Relaxed surfaces of W30B32Al4Ge2Ba (Cmmm)

Miller indices refer to the conventional cell with roughly a = 6.3 Å, b = 6.2 Å, c = 40.0 Å. A slab's termination, or an adsorbate's site, needn't be the most stable one. Unless it was free, the lattice is the bulk crystal's, which may come from another functional.

A (001) slab (4 Al, 32 B, 1 Ba, 2 Ge and 30 W atoms), relaxed in r2SCAN with the first 58 atoms held:
69
Lattice="4.4118 0 0 0.0018 4.4118 0 0 0 54.1499" pbc="T T F"
W 0 0 12.642
W 2.207 2.206 12.65
B 2.206 0 13.315
B 0.001 2.206 13.315
B 1.105 1.105 14.348
B 3.308 3.307 14.348
W 3.311 1.102 15.077
W 1.103 3.31 15.077
W 1.104 1.104 16.843
W 3.309 3.308 16.843
B 3.31 1.102 17.55
B 1.103 3.31 17.55
B 2.206 0 18.599
B 0.001 2.206 18.599
W 0 0 19.295
W 2.207 2.206 19.294
W 2.206 0 21.082
W 0.001 2.206 21.082
B 0 0 21.784
B 2.207 2.206 21.784
B 3.309 1.103 22.836
B 1.104 3.309 22.836
W 1.103 1.103 23.512
W 3.31 3.309 23.512
W 3.309 1.103 25.337
W 1.104 3.309 25.337
B 1.103 1.103 26.019
B 3.31 3.309 26.019
B 0 0 27
B 2.207 2.206 26.999
W 2.206 0 27.892
W 0.001 2.206 27.892
B 0 0 28.783
B 2.207 2.206 28.784
B 1.103 1.103 29.764
B 3.31 3.309 29.764
W 3.309 1.103 30.446
W 1.104 3.309 30.446
W 1.103 1.103 32.271
W 3.31 3.309 32.271
B 3.309 1.103 32.947
B 1.104 3.309 32.947
B 0 0 34
B 2.207 2.206 33.999
W 2.206 0 34.701
W 0.001 2.206 34.701
W 0 0 36.488
W 2.207 2.206 36.489
B 2.206 0 37.184
B 0.001 2.206 37.184
B 3.31 1.102 38.233
B 1.103 3.31 38.233
W 1.104 1.104 38.94
W 3.309 3.308 38.94
W 3.311 1.102 40.706
W 1.103 3.31 40.706
B 1.105 1.105 41.435
B 3.308 3.307 41.435
Ba 0 0 8.286
Ge 2.207 2.206 9.488
Al 2.206 0 10.959
Al 0.001 2.206 10.959
B 2.206 0 42.481
B 0.001 2.206 42.481
W 0 0 43.119
W 2.207 2.206 43.141
Al 2.206 0 44.905
Al 0.001 2.206 44.905
Ge 2.207 2.206 46.242
